Relaxed crystal structures

ZnTe (F-43m), relaxed in PBE0:
{"group": "F-43m", "cell": {"a": 6.142}, "sites": [["Zn", "4a", 0, 0, 0], ["Te", "4c", 0.25, 0.25, 0.25]]}
